Relaxed crystal structures

Sc3O (P6322), relaxed in r2SCAN:
{"group": "P6_322", "cell": {"a": 5.584, "c": 5.264}, "sites": [["Sc", "6g", 0.3489, 0, 0], ["O", "2c", "1/3", "2/3", 0.25]]}

Sc3O (P6322), relaxed in PBEsol:
{"group": "P6_322", "cell": {"a": 5.574, "c": 5.136}, "sites": [["Sc", "6g", 0.35, 0, 0], ["O", "2c", "1/3", "2/3", 0.25]]}

Sr3Pt (P6322), relaxed in r2SCAN:
{"group": "P6_322", "cell": {"a": 7.434, "c": 7.1}, "sites": [["Sr", "6g", 0.3449, 0, 0], ["Pt", "2c", "1/3", "2/3", 0.25]]}

Sr3Pt (Pnma), no spin, relaxed in r2SCAN:
{"group": "Pnma", "cell": {"a": 8.05, "b": 10.541, "c": 7.162}, "sites": [["Sr", "4c", 0.051, 0.25, 0.8379], ["Sr", "8d", 0.1663, 0.0737, 0.3251], ["Pt", "4c", 0.8778, 0.25, 0.4532]]}

Cr3N (C2221), relaxed in r2SCAN:
{"group": "C222_1", "cell": {"a": 4.778, "b": 8.434, "c": 4.562}, "sites": [["Cr", "4a", 0.1896, 0, 0], ["Cr", "8c", 0.1814, 0.3314, 0.0192], ["N", "4b", 0, 0.1612, 0.25]]}

PtTl3 (P6322), relaxed in r2SCAN:
{"group": "P6_322", "cell": {"a": 6.188, "c": 6.828}, "sites": [["Pt", "2c", "1/3", "2/3", 0.25], ["Tl", "6g", 0.306, 0, 0]]}
